Relaxed point defects in CaCdW2O8 (I-4)

Each is one defect in a periodic cell, named by the atoms that it adds and removes. Nearby atoms may have rearranged, and its site needn't be the most stable one. Unless it was free, the lattice is the bulk crystal's, which may come from another functional.

One interstitial He atom (Ca2Cd2HeO16W4), relaxed in r2SCAN with the lattice free:
25
Lattice="2.5146 -2.6403 -5.6584 -2.5151 2.6401 -5.6582 5.1467 5.4046 -0.0004" pbc="T T T"
O 1.272 0.843 -9.494
O 3.75 4.603 -9.42
W 2.488 0.025 -8.475
W 2.546 5.368 -8.345
O 1.583 -1.246 -7.559
O 3.393 1.297 -7.559
O 1.652 4 -7.533
O 3.441 6.735 -7.533
O 4.133 4.275 -6.767
O 0.827 1.352 -6.715
W -0.084 0.093 -5.809
Ca 2.548 2.679 -5.695
Ca 7.575 2.776 -5.696
He 5.061 2.728 -5.55
O 1.13 -0.75 -4.82
O 3.846 0.8 -4.82
O 1.25 4.488 -4.736
O 3.843 6.247 -4.736
O 1.189 1.848 -3.836
O 3.858 3.492 -3.762
Cd 2.488 0.025 -2.917
Cd 2.547 5.368 -2.931
O 1.634 1.339 -1.057
O 3.475 3.82 -1.108
W 2.546 2.598 -0.151

One O vacancy (Ca5Cd5O39W10, charge +2), loosely relaxed in r2SCAN:
59
Lattice="-7.82 -2.6067 5.6169 -7.82 -2.6067 -5.6169 2.6067 -7.82 5.6169" pbc="T T T"
O -9.262 -3.561 -3.82
W -5.19 -2.094 -2.953
Cd -7.938 -5.477 -2.89
O -11.206 -4.021 -1.833
O -6.464 -2.493 -1.608
O -6.983 -6.502 -1.04
O -3.522 -3.82 -0.961
O -8.67 -4.237 -0.943
W -7.848 -2.816 -0.288
Ca -10.539 -5.403 0.034
Ca -5.189 -5.223 0.001
Ca -0.041 -0.026 -0.02
W -7.743 -7.715 0.071
W -2.656 -2.658 0.089
O -6.654 -3.489 0.825
O -3.717 -6.77 0.9
O -6.448 -8.56 0.986
O -9.105 -6.996 1.025
O -3.947 -1.77 0.951
O -1.475 -3.656 1.068
O -3.898 -9.252 1.599
O -6.687 -6.03 1.733
O -1.244 -6.188 1.816
O -9.256 -4.425 1.905
O -3.97 -4.364 1.86
O -8.925 -9.569 1.978
O -12.064 -6.084 2.073
Cd -5.275 -7.62 2.711
W -2.618 -5.305 2.652
W -7.939 -5.249 2.796
Cd -5.242 -2.667 2.795
W -7.751 -10.526 2.915
Cd -10.427 -7.778 2.878
O -1.674 -8.788 3.683
O -3.405 -6.541 3.68
O -7.069 -3.986 3.707
O -12.112 -9.123 3.766
O -8.631 -6.574 3.806
O -1.885 -4.148 3.786
O -6.548 -9.455 3.851
O -11.249 -11.592 4.546
O -9.344 -9.401 4.658
O -5.971 -6.532 4.673
O -0.636 -6.43 4.749
O -9.589 -4.087 4.702
O -4.608 -3.962 4.815
W -10.401 -10.467 5.638
Ca -7.742 -7.899 5.619
Ca -2.406 -7.627 5.71
W -5.312 -5.272 5.783
O -6.309 -9.691 6.397
O -3.89 -5.979 6.648
O -9.291 -11.492 6.693
O -6.656 -4.472 6.714
O -3.83 -8.636 7.366
O -6.315 -7.03 7.365
Cd -7.64 -10.328 8.425
W -5.052 -7.82 8.383
O -5.927 -9.09 9.298

One O vacancy (Ca5Cd5O39W10, charge +1, atomic moments summing to 0.8 μB), loosely relaxed in r2SCAN:
59
Lattice="-7.82 -2.6067 5.6169 -7.82 -2.6067 -5.6169 2.6067 -7.82 5.6169" pbc="T T T"
O -9.247 -3.473 -3.85
Cd -7.87 -5.292 -2.855
W -5.286 -2.462 -2.875
O -11.247 -4.018 -1.887
O -6.328 -3.454 -1.776
O -7.005 -6.501 -1.069
O -8.751 -4.116 -1.026
O -3.45 -3.86 -0.956
W -7.918 -2.709 -0.226
W -7.788 -7.788 -0.069
Ca -5.234 -10.379 -0.02
Ca -10.486 -5.346 0.024
Ca -5.255 -5.125 -0.023
W -2.612 -2.637 0.045
O -6.596 -3.286 0.812
O -6.492 -8.503 0.941
O -9.083 -7.068 0.934
O -3.894 -1.777 0.938
O -3.78 -6.811 0.97
O -1.388 -3.524 1.05
O -14.366 -6.972 1.066
O -3.926 -9.402 1.773
O -1.318 -6.152 1.777
O -6.628 -5.911 1.809
O -11.877 -6.103 1.926
O -9.173 -4.447 1.887
O -3.935 -4.346 1.871
O -8.923 -9.581 1.981
Cd -5.272 -7.648 2.708
W -2.648 -5.313 2.702
Cd -5.255 -2.623 2.79
W -7.743 -10.515 2.928
Cd -10.39 -7.794 2.852
W -7.883 -5.19 2.868
O -3.43 -6.56 3.728
O -12.154 -9.067 3.782
O -1.918 -9.074 3.795
O -8.616 -6.559 3.805
O -1.831 -4.18 3.804
O -7.041 -3.871 3.752
O -6.568 -9.395 3.875
O -9.38 -9.331 4.644
O -6.017 -6.446 4.648
O -9.589 -4.049 4.615
O -11.235 -11.578 4.668
O -0.687 -6.572 4.669
O -4.505 -3.973 4.739
Ca -7.754 -7.85 5.636
W -10.37 -10.409 5.696
Ca -2.464 -7.713 5.711
W -5.254 -5.23 5.74
O -6.418 -9.668 6.498
O -3.888 -6.02 6.616
O -9.219 -11.387 6.691
O -6.346 -6.968 7.365
O -3.84 -8.587 7.477
Cd -7.755 -10.415 8.401
W -5.111 -7.76 8.419
O -5.984 -9.018 9.355

One Ca vacancy (Ca4Cd5O40W10, charge -2), relaxed in r2SCAN:
59
Lattice="-7.82 -2.6067 5.6169 -7.82 -2.6067 -5.6169 2.6067 -7.82 5.6169" pbc="T T T"
O -9.293 -3.573 -3.883
Cd -7.775 -5.156 -2.88
W -5.159 -2.564 -2.902
O -11.21 -3.89 -1.85
O -6.006 -3.747 -1.852
O -6.92 -6.534 -0.98
O -8.536 -3.941 -0.964
O -3.373 -3.846 -0.849
W -7.791 -7.872 -0.104
Ca -10.364 -5.225 -0.004
Ca -5.199 -5.151 -0.003
W -7.818 -2.613 0.007
W -2.559 -2.577 0.109
O -9.061 -7.049 0.845
O -3.95 -6.955 0.99
O -1.26 -3.488 0.998
O -6.49 -3.339 0.975
O -3.908 -1.714 0.981
O -6.754 -8.651 1.104
O -14.113 -7.012 1.093
O -3.761 -9.487 1.742
O -1.389 -6.122 1.84
O -6.525 -6.005 1.845
O -3.81 -4.314 1.833
O -9.26 -9.624 1.899
O -11.605 -6.015 1.896
O -8.953 -4.412 1.852
W -7.879 -10.468 2.706
Cd -5.254 -7.89 2.736
Cd -10.431 -7.818 2.802
W -2.599 -5.215 2.804
W -7.775 -5.277 2.895
Cd -5.268 -2.569 2.871
O -12.228 -8.997 3.71
O -8.623 -6.649 3.708
O -7.018 -9.295 3.756
O -1.823 -9.129 3.759
O -3.509 -6.427 3.765
O -1.698 -4.001 3.773
O -6.864 -4.089 3.882
O -11.254 -11.5 4.494
O -9.61 -4.14 4.52
O -0.88 -6.557 4.616
O -6.103 -6.522 4.631
O -4.341 -3.867 4.606
O -4.487 -9.111 4.652
O -9.657 -9.18 4.762
W -5.248 -5.167 5.499
Ca -7.828 -7.887 5.614
Ca -2.675 -7.81 5.612
W -10.477 -10.457 5.701
O -3.971 -5.976 6.45
O -9.145 -11.326 6.586
O -6.548 -9.709 6.579
O -4.091 -8.624 7.457
O -6.506 -7.043 7.472
Cd -7.757 -10.473 8.494
W -5.257 -7.771 8.521
O -6.17 -8.969 9.495

One interstitial O atom (Ca5Cd5O41W10, charge -2), loosely relaxed in r2SCAN:
61
Lattice="-7.82 -2.6067 5.6169 -7.82 -2.6067 -5.6169 2.6067 -7.82 5.6169" pbc="T T T"
Ca -7.84 -2.613 -5.564
O -9.142 -3.235 -3.685
Cd -7.863 -5.193 -2.789
W -5.149 -2.621 -2.776
O -11.281 -4.022 -1.939
O -6.212 -3.74 -1.796
O -3.623 -3.63 -1.478
O -8.809 -3.821 -1.044
O -7.137 -6.463 -0.921
W -2.47 -2.831 -0.166
Ca -10.444 -5.306 -0.082
Ca -5.087 -5.052 -0.001
W -7.774 -7.752 0.147
O -2.737 -4.661 0.513
O -0.951 -3.037 0.832
O -3.692 -1.96 0.782
O -6.641 -3.387 0.857
O -6.392 -8.49 1.045
O -9.232 -7.069 0.963
O -14.334 -6.977 1.047
O -3.818 -6.949 1.085
O -11.914 -6.116 1.673
O -1.304 -6.274 1.776
O -9.163 -4.438 1.803
O -8.945 -9.591 1.887
O -3.795 -9.592 1.852
O -6.854 -6.044 1.894
O -4.458 -4.57 2.203
W -2.78 -5.277 2.477
Cd -10.453 -7.846 2.822
Cd -5.244 -2.627 2.849
Cd -5.171 -7.74 2.892
W -7.988 -5.14 2.935
W -7.8 -10.419 2.986
O -1.939 -4.013 3.415
O -1.82 -9.014 3.658
O -3.305 -6.513 3.706
O -7.035 -3.839 3.732
O -12.229 -9.153 3.838
O -8.794 -6.494 3.906
O -6.931 -9.146 3.976
O -9.551 -4.037 4.423
O -9.524 -9.371 4.55
O -4.365 -9.025 4.684
O -6.027 -6.375 4.678
O -11.232 -11.661 4.775
O -0.624 -6.471 4.785
O -4.442 -3.97 4.77
W -5.247 -10.373 5.492
Ca -2.487 -7.809 5.586
W -10.358 -10.442 5.735
Ca -7.902 -7.787 5.725
W -5.205 -5.207 5.773
O -9.059 -11.366 6.533
O -6.354 -9.586 6.656
O -3.914 -6.143 6.673
O -6.378 -6.984 7.424
O -3.742 -8.651 7.546
W -5.103 -7.812 8.392
Cd -7.81 -10.385 8.454
O -5.937 -9.025 9.389

One interstitial O atom (Ca5Cd5O41W10, charge -1, atomic moments summing to 0.9 μB), loosely relaxed in r2SCAN:
61
Lattice="-7.82 -2.6067 5.6169 -7.82 -2.6067 -5.6169 2.6067 -7.82 5.6169" pbc="T T T"
O -9.134 -3.268 -3.716
Cd -7.868 -5.21 -2.771
W -5.185 -2.61 -2.763
O -11.285 -4.027 -1.948
O -6.233 -3.751 -1.799
O -3.655 -3.726 -1.354
O -8.816 -3.83 -1.047
O -7.157 -6.485 -0.925
W -2.55 -2.751 -0.226
Ca -10.454 -5.311 -0.067
Ca -5.21 -10.393 0.034
Ca -5.285 -5.16 0.013
W -7.794 -7.786 0.136
O -2.361 -4.514 0.604
O -0.939 -3.031 0.803
O -3.731 -1.935 0.792
O -6.664 -3.391 0.867
O -6.394 -8.496 1.03
O -9.226 -7.081 0.979
O -14.359 -6.964 1.038
O -3.781 -6.852 1.07
O -11.907 -6.106 1.747
O -3.769 -9.526 1.847
O -1.315 -6.317 1.829
O -6.8 -6.035 1.843
O -9.156 -4.423 1.83
O -8.941 -9.604 1.877
O -4.352 -4.523 2.078
W -2.756 -5.31 2.539
Cd -10.453 -7.874 2.82
Cd -5.242 -2.631 2.835
Cd -5.193 -7.753 2.882
W -7.943 -5.155 2.901
W -7.787 -10.444 2.96
O -1.922 -4.041 3.471
O -1.764 -9.074 3.711
O -7.017 -3.853 3.728
O -12.26 -9.138 3.823
O -3.349 -6.503 3.758
O -6.93 -9.162 3.946
O -8.8 -6.464 3.863
O -9.528 -3.992 4.489
O -9.54 -9.342 4.566
O -4.355 -9.05 4.649
O -6.066 -6.383 4.648
O -11.233 -11.632 4.779
O -0.645 -6.502 4.778
O -4.454 -3.993 4.777
W -5.255 -10.376 5.48
Ca -2.516 -7.805 5.606
W -10.348 -10.431 5.746
Ca -7.89 -7.813 5.698
W -5.247 -5.227 5.759
O -9.039 -11.36 6.526
O -6.365 -9.576 6.628
O -3.958 -6.14 6.678
O -6.409 -6.969 7.406
O -3.76 -8.646 7.538
Cd -7.783 -10.393 8.44
W -5.122 -7.797 8.372
O -5.952 -9.013 9.37

One interstitial Ca atom (Ca6Cd5O40W10, charge +2), relaxed in r2SCAN:
61
Lattice="-7.82 -2.6067 5.6169 -7.82 -2.6067 -5.6169 2.6067 -7.82 5.6169" pbc="T T T"
O -9.477 -3.206 -3.593
W -5.26 -2.624 -2.811
Cd -7.464 -5.231 -2.728
O -5.985 -3.882 -1.756
O -4.279 -1.51 -1.798
O -8.657 -3.965 -1.053
O -3.406 -4.043 -1.118
O -6.919 -6.516 -0.945
W -2.609 -2.607 -0.375
W -7.904 -7.774 -0.116
W -7.807 -2.741 -0.012
Ca -5.332 -10.385 0.081
Ca -5.099 -5.253 0.079
Ca -10.427 -5.214 0.154
O -1.379 -3.202 0.808
O -3.839 -2.014 0.808
O -6.705 -8.602 0.889
O -3.731 -7.038 0.887
O -14.339 -6.921 1.018
O -9.042 -6.947 0.991
O -6.516 -3.505 1.018
O -9.252 -9.502 1.804
O -11.886 -6.077 1.752
O -1.184 -6.144 1.801
O -8.967 -4.353 1.753
O -3.952 -9.586 1.926
O -6.479 -6.054 1.928
O -3.56 -4.615 2.025
Ca -2.607 -2.607 2.626
Cd -10.531 -7.804 2.7
Cd -5.216 -7.821 2.775
W -7.774 -5.195 2.812
Cd -5.569 -2.588 2.886
W -8.037 -10.071 2.978
W -2.395 -5.571 2.978
O -7.003 -8.817 3.732
O -3.431 -6.823 3.732
O -12.166 -9.198 3.773
O -8.758 -6.311 3.819
O -8.793 -11.51 3.893
O -1.631 -4.133 3.889
O -7.049 -3.933 3.863
O -9.456 -9.175 4.542
O -0.977 -6.468 4.54
O -9.629 -3.778 4.499
O -4.384 -9.318 4.635
O -6.052 -6.32 4.631
O -4.377 -3.856 4.562
O -11.332 -11.727 4.668
W -10.348 -10.473 5.505
Ca -2.63 -7.939 5.618
Ca -7.803 -7.702 5.619
W -5.232 -5.078 5.602
O -6.455 -9.649 6.496
O -3.98 -5.994 6.492
O -9.214 -11.307 6.613
O -3.968 -8.659 7.439
O -6.467 -6.984 7.44
Cd -7.717 -10.443 8.319
W -5.216 -7.819 8.425
O -6.087 -9.041 9.396

One interstitial Ca atom (Ca6Cd5O40W10, charge +1, atomic moments summing to 0.8 μB), relaxed in r2SCAN:
61
Lattice="-7.82 -2.6067 5.6169 -7.82 -2.6067 -5.6169 2.6067 -7.82 5.6169" pbc="T T T"
O -9.46 -3.217 -3.612
W -5.261 -2.63 -2.822
Cd -7.505 -5.222 -2.74
O -5.999 -3.882 -1.768
O -4.281 -1.504 -1.822
O -3.421 -4.044 -1.114
O -8.683 -3.936 -1.032
O -6.921 -6.521 -0.947
W -2.608 -2.607 -0.379
W -7.905 -7.777 -0.113
W -7.816 -2.723 0.001
Ca -5.328 -10.39 0.073
Ca -10.427 -5.214 0.149
Ca -5.103 -5.248 0.071
O -1.362 -3.226 0.78
O -3.853 -1.987 0.78
O -6.699 -8.609 0.884
O -3.737 -7.032 0.882
O -14.327 -6.906 1.009
O -9.04 -6.939 0.991
O -6.527 -3.518 1.008
O -9.243 -9.501 1.829
O -11.878 -6.092 1.75
O -1.192 -6.146 1.826
O -8.974 -4.338 1.751
O -3.958 -9.585 1.923
O -6.472 -6.053 1.924
O -3.576 -4.603 2.004
Ca -2.607 -2.608 2.603
Cd -10.522 -7.812 2.713
Cd -5.216 -7.821 2.774
W -7.773 -5.188 2.801
Cd -5.528 -2.596 2.875
W -8.01 -10.084 2.988
W -2.422 -5.558 2.987
O -6.986 -8.819 3.746
O -3.449 -6.819 3.746
O -12.158 -9.193 3.771
O -8.756 -6.316 3.795
O -8.78 -11.513 3.903
O -1.646 -4.13 3.9
O -7.035 -3.931 3.85
O -9.614 -3.779 4.501
O -4.376 -9.311 4.642
O -9.454 -9.17 4.554
O -0.979 -6.474 4.552
O -6.061 -6.326 4.64
O -4.352 -3.887 4.584
O -11.331 -11.723 4.668
W -10.347 -10.471 5.507
Ca -2.627 -7.938 5.628
Ca -7.806 -7.704 5.629
W -5.222 -5.097 5.616
O -6.464 -9.622 6.505
O -3.972 -6.021 6.504
O -9.216 -11.315 6.612
O -3.976 -8.672 7.439
O -6.458 -6.97 7.439
Cd -7.726 -10.435 8.331
W -5.216 -7.819 8.429
O -6.096 -9.048 9.393

One interstitial Cd atom (Ca5Cd6O40W10, charge +2), loosely relaxed in r2SCAN:
61
Lattice="-7.82 -2.6067 5.6169 -7.82 -2.6067 -5.6169 2.6067 -7.82 5.6169" pbc="T T T"
O -9.361 -3.235 -3.594
W -5.247 -2.654 -2.893
Cd -7.558 -5.163 -2.716
O -4.274 -1.55 -1.86
O -5.963 -3.884 -1.817
O -11.336 -3.785 -1.696
O -8.652 -3.821 -1.003
O -6.961 -6.448 -0.929
W -2.613 -2.616 -0.449
W -7.88 -7.757 -0.116
Ca -5.323 -10.403 0.044
Ca -5.113 -5.25 0.037
Ca -10.416 -5.219 0.092
W -7.809 -2.667 0.091
O -1.362 -3.222 0.715
O -3.87 -1.997 0.703
O -6.683 -8.618 0.862
O -3.758 -7.045 0.852
O -9.036 -6.972 1.007
O -14.342 -6.902 1.026
O -6.498 -3.527 1.024
O -11.881 -6.14 1.671
O -8.959 -4.317 1.69
O -9.178 -9.599 1.823
O -1.261 -6.074 1.81
O -3.959 -9.579 1.907
O -6.471 -6.074 1.917
O -3.663 -4.605 1.994
Cd -2.633 -2.612 2.506
Cd -10.487 -7.858 2.682
Cd -5.214 -7.83 2.765
W -7.782 -5.188 2.753
Cd -5.503 -2.66 2.898
W -7.964 -10.146 2.998
W -2.461 -5.503 2.985
O -7.018 -8.817 3.713
O -3.417 -6.824 3.706
O -12.154 -9.27 3.752
O -8.763 -6.3 3.767
O -7.065 -3.948 3.824
O -1.677 -4.041 3.891
O -11.212 -6.677 4.442
O -9.641 -3.775 4.439
O -9.431 -9.267 4.525
O -0.999 -6.394 4.514
O -4.365 -4.011 4.589
O -11.284 -11.809 4.68
O -4.403 -9.281 4.687
O -6.043 -6.358 4.684
W -10.366 -10.512 5.512
Ca -2.625 -7.954 5.607
Ca -7.816 -7.697 5.614
W -5.223 -5.152 5.69
O -9.222 -11.31 6.641
O -6.477 -9.546 6.584
O -3.974 -6.117 6.572
O -3.978 -8.752 7.422
O -6.489 -6.907 7.438
Cd -7.77 -10.409 8.308
W -5.226 -7.824 8.352
O -6.103 -8.979 9.391

One interstitial Cd atom (Ca5Cd6O40W10, charge +1, atomic moments summing to 0.8 μB), relaxed in r2SCAN:
61
Lattice="-7.82 -2.6067 5.6169 -7.82 -2.6067 -5.6169 2.6067 -7.82 5.6169" pbc="T T T"
O -9.338 -3.224 -3.609
W -5.246 -2.673 -2.914
Cd -7.611 -5.134 -2.735
O -4.267 -1.566 -1.892
O -5.972 -3.892 -1.832
O -6.979 -6.446 -0.955
O -8.667 -3.774 -0.987
W -2.604 -2.617 -0.495
W -7.881 -7.759 -0.124
Ca -5.315 -10.395 0.027
Ca -5.115 -5.255 0.025
Ca -10.42 -5.223 0.078
W -7.812 -2.641 0.111
O -1.359 -3.228 0.688
O -3.864 -1.991 0.662
O -3.777 -7.065 0.844
O -6.666 -8.599 0.853
O -9.023 -6.959 1.003
O -14.325 -6.876 1.026
O -6.522 -3.556 1.023
O -11.864 -6.165 1.667
O -8.981 -4.29 1.676
O -1.266 -6.086 1.845
O -9.174 -9.591 1.857
O -3.964 -9.584 1.908
O -6.471 -6.07 1.914
O -3.694 -4.631 1.992
Cd -2.645 -2.613 2.473
Cd -10.468 -7.873 2.699
W -7.786 -5.163 2.724
Cd -5.212 -7.827 2.766
Cd -5.445 -2.688 2.882
W -7.926 -10.14 3.014
W -2.497 -5.516 3.009
O -6.988 -8.806 3.746
O -8.77 -6.276 3.737
O -12.151 -9.286 3.752
O -3.446 -6.838 3.752
O -7.057 -3.937 3.799
O -1.719 -4.072 3.917
O -8.688 -11.56 3.957
O -11.226 -6.701 4.444
O -9.62 -3.749 4.436
O -0.986 -6.43 4.543
O -9.452 -9.22 4.552
O -4.35 -4.068 4.623
O -11.269 -11.806 4.656
O -4.377 -9.282 4.7
O -6.064 -6.363 4.701
W -10.364 -10.504 5.502
Ca -2.599 -7.961 5.627
Ca -7.839 -7.693 5.63
W -5.221 -5.188 5.723
O -9.237 -11.324 6.635
O -6.475 -9.504 6.603
O -3.972 -6.162 6.603
O -3.986 -8.783 7.415
O -6.474 -6.872 7.424
Cd -7.784 -10.397 8.317
W -5.224 -7.823 8.333
O -6.113 -8.961 9.382

One interstitial W atom (Ca5Cd5O40W11, charge +6), loosely relaxed in r2SCAN:
61
Lattice="-7.82 -2.6067 5.6169 -7.82 -2.6067 -5.6169 2.6067 -7.82 5.6169" pbc="T T T"
O -9.41 -3.542 -3.632
W -5.273 -2.7 -2.923
Cd -7.481 -5.21 -2.618
O -11.269 -4.132 -2.209
O -5.983 -3.869 -1.786
O -4.181 -1.73 -1.79
O -8.756 -3.75 -1.048
O -7.021 -6.513 -0.755
W -2.613 -2.631 -0.785
W -7.909 -7.835 0.013
Ca -10.41 -5.239 0.035
Ca -5.3 -10.422 0.097
Ca -5.143 -5.222 0.091
W -7.814 -2.684 0.067
O -1.444 -3.11 0.717
O -3.777 -2.141 0.715
O -9.104 -7.012 1.022
O -6.954 -8.962 1.107
O -14.295 -6.831 1.103
O -3.474 -6.691 1.119
O -6.532 -3.541 1.052
O -11.885 -6.146 1.652
O -8.928 -4.347 1.653
O -1.131 -6.039 1.813
O -9.3 -9.666 1.86
O -3.884 -9.447 1.916
O -6.509 -6.158 1.936
O -3.642 -4.307 1.985
W -2.614 -2.625 2.138
Cd -10.621 -7.937 2.61
W -7.753 -5.151 2.745
W -2.496 -5.594 2.832
W -7.932 -10.089 2.875
Cd -5.222 -7.825 2.872
Cd -5.568 -2.606 2.989
O -1.768 -3.747 3.391
O -7.035 -8.805 3.676
O -3.423 -6.82 3.688
O -8.864 -6.147 3.836
O -7.083 -3.909 3.829
O -12.148 -9.286 3.906
O -11.193 -6.797 4.381
O -1.189 -6.075 4.427
O -9.67 -3.678 4.38
O -9.21 -9.642 4.487
O -4.323 -4.042 4.583
O -4.393 -9.287 4.68
O -6.104 -6.289 4.68
O -11.233 -11.723 4.862
Ca -2.735 -7.973 5.632
Ca -7.696 -7.684 5.64
W -10.319 -10.465 5.692
W -5.229 -5.121 5.698
O -4.022 -6.156 6.538
O -6.411 -9.505 6.576
O -9.139 -11.33 6.692
O -6.477 -6.907 7.541
O -3.966 -8.721 7.552
Cd -7.62 -10.349 8.241
W -5.227 -7.819 8.481
O -6.133 -8.943 9.551

One interstitial W atom (Ca5Cd5O40W11, charge +5, atomic moments summing to 0.9 μB), loosely relaxed in r2SCAN:
61
Lattice="-7.82 -2.6067 5.6169 -7.82 -2.6067 -5.6169 2.6067 -7.82 5.6169" pbc="T T T"
O -9.426 -3.535 -3.669
W -5.252 -2.689 -2.934
Cd -7.508 -5.187 -2.629
O -11.247 -4.132 -2.19
O -4.173 -1.698 -1.853
O -5.963 -3.86 -1.796
O -8.74 -3.747 -1.06
O -1.863 -1.05 -1.119
O -6.999 -6.486 -0.788
W -2.613 -2.622 -0.651
W -7.872 -7.836 -0.035
Ca -10.413 -5.253 -0.019
Ca -5.302 -10.432 0.093
Ca -5.139 -5.207 0.087
W -7.837 -2.684 0.089
O -1.321 -3.165 0.73
O -3.903 -2.08 0.73
O -9.087 -7.019 0.959
O -6.911 -8.918 1.08
O -14.292 -6.833 1.105
O -3.509 -6.723 1.123
O -6.553 -3.552 1.06
O -11.866 -6.157 1.643
O -8.966 -4.336 1.624
O -9.274 -9.64 1.849
O -1.152 -6.089 1.777
O -3.886 -9.444 1.916
O -6.506 -6.157 1.934
O -3.632 -4.318 1.936
W -2.617 -2.632 2.065
Cd -10.571 -7.868 2.653
W -7.776 -5.149 2.71
W -2.48 -5.582 2.82
W -7.95 -10.127 2.889
Cd -5.226 -7.823 2.861
Cd -5.544 -2.621 2.988
O -1.799 -3.774 3.402
O -7.028 -8.853 3.69
O -3.431 -6.775 3.704
O -8.864 -6.161 3.763
O -7.11 -3.914 3.808
O -12.13 -9.278 3.915
O -1.146 -6.104 4.388
O -9.25 -9.633 4.476
O -11.172 -6.799 4.49
O -4.36 -4.032 4.584
O -4.413 -9.272 4.721
O -6.069 -6.314 4.721
O -11.259 -11.727 4.844
Ca -2.738 -7.961 5.642
Ca -7.689 -7.688 5.642
W -10.344 -10.471 5.683
W -5.21 -5.126 5.726
O -9.149 -11.35 6.649
O -6.442 -9.524 6.612
O -3.976 -6.131 6.572
O -6.453 -6.896 7.547
O -3.982 -8.728 7.57
Cd -7.654 -10.413 8.287
W -5.224 -7.812 8.505
O -6.154 -8.924 9.572

O in place of one Ca atom (Ca4Cd5O41W10, charge -2), loosely relaxed in r2SCAN:
60
Lattice="-7.82 -2.6067 5.6169 -7.82 -2.6067 -5.6169 2.6067 -7.82 5.6169" pbc="T T T"
O -9.413 -3.67 -3.801
Cd -7.798 -5.155 -2.907
W -5.186 -2.542 -2.929
O -6.062 -3.728 -1.889
O -11.302 -3.861 -1.831
O -6.727 -6.843 -0.965
O -8.507 -4.08 -0.926
O -3.399 -3.826 -0.923
O -6.02 -9.26 -0.445
Ca -10.359 -5.276 -0.034
Ca -5.218 -5.108 -0.049
W -7.613 -8.027 0.128
W -2.642 -2.621 0.165
O -8.934 -7.003 0.874
O -6.563 -3.259 0.936
O -4.047 -1.746 0.932
O -14.157 -7.065 1.041
O -3.86 -6.917 0.966
O -1.321 -3.588 1.031
O -3.752 -9.502 1.654
O -6.873 -8.709 1.671
O -6.491 -6.013 1.724
O -3.791 -4.271 1.724
O -1.248 -6.142 1.882
O -11.645 -5.989 1.865
O -9.052 -4.447 1.903
O -9.281 -9.624 1.987
Cd -10.394 -7.745 2.75
W -2.516 -5.142 2.684
W -7.869 -10.426 2.8
Cd -5.109 -7.818 2.764
W -7.774 -5.333 2.791
Cd -5.288 -2.534 2.806
O -1.853 -9.065 3.687
O -12.193 -8.865 3.658
O -8.544 -6.679 3.698
O -3.411 -6.32 3.692
O -1.711 -3.941 3.72
O -6.885 -4.171 3.814
O -6.943 -9.53 4.072
O -11.339 -11.359 4.359
O -4.436 -9.075 4.599
O -6.012 -6.571 4.611
O -9.696 -4.147 4.638
O -4.414 -3.776 4.555
O -9.62 -9.118 4.757
O -0.791 -6.55 4.78
W -5.249 -5.131 5.434
W -5.262 -10.414 5.508
W -10.451 -10.433 5.616
Ca -2.661 -7.754 5.598
Ca -7.762 -7.884 5.652
O -3.914 -5.861 6.358
O -9.149 -11.325 6.498
O -6.465 -9.714 6.621
O -4.083 -8.411 7.431
O -6.483 -7.054 7.581
Cd -7.809 -10.553 8.474
W -5.195 -7.717 8.612
O -6.037 -9.306 9.316

O in place of one Ca atom (Ca4Cd5O41W10, charge -4), loosely relaxed in r2SCAN:
60
Lattice="-7.82 -2.6067 5.6169 -7.82 -2.6067 -5.6169 2.6067 -7.82 5.6169" pbc="T T T"
O -9.534 -3.647 -3.675
Cd -7.871 -5.226 -2.855
W -5.207 -2.531 -2.762
O -6.083 -3.825 -1.836
O -7.167 -6.497 -1.111
O -3.446 -3.862 -1.03
O -8.569 -4.176 -0.864
O -1.858 -1.551 -0.839
W -7.827 -2.667 -0.186
Ca -5.209 -5.323 -0.103
Ca -10.452 -5.297 -0.033
W -2.703 -2.721 0.146
W -7.484 -7.702 0.241
O -5.691 -7.955 0.391
O -3.33 -6.747 0.781
O -6.571 -3.388 0.895
O -4.097 -1.851 0.875
O -8.995 -6.837 1.084
O -1.412 -3.683 1.081
O -6.653 -6.007 1.614
O -3.874 -4.339 1.649
O -3.769 -9.589 1.782
O -9.439 -9.803 1.949
O -11.814 -6.006 1.863
O -0.995 -6.095 1.961
O -9.291 -4.377 1.978
O -7.284 -8.593 2.073
W -2.528 -5.273 2.513
Cd -5.184 -7.967 2.663
Cd -10.414 -7.811 2.676
W -7.961 -5.343 2.703
Cd -5.313 -2.608 2.738
W -7.917 -10.281 2.845
O -3.358 -6.504 3.516
O -12.169 -9.034 3.662
O -1.712 -9.022 3.709
O -7.003 -4.218 3.684
O -1.996 -4.089 3.711
O -8.601 -6.59 3.808
O -8.775 -11.587 3.924
O -6.758 -9.629 4.159
O -11.305 -11.474 4.35
O -4.249 -9.207 4.501
O -9.3 -9.117 4.45
O -5.948 -6.614 4.522
O -4.574 -3.801 4.577
O -0.503 -6.462 5.054
W -10.193 -10.455 5.328
Ca -2.569 -7.74 5.543
W -5.331 -5.184 5.451
Ca -7.64 -7.918 5.62
O -3.927 -5.869 6.326
O -9.125 -11.297 6.472
O -6.318 -9.723 6.597
O -6.547 -4.576 6.583
O -3.932 -8.56 7.303
O -6.355 -7.072 7.394
W -5.122 -7.86 8.424
Cd -7.703 -10.423 8.617
O -5.986 -9.178 9.222
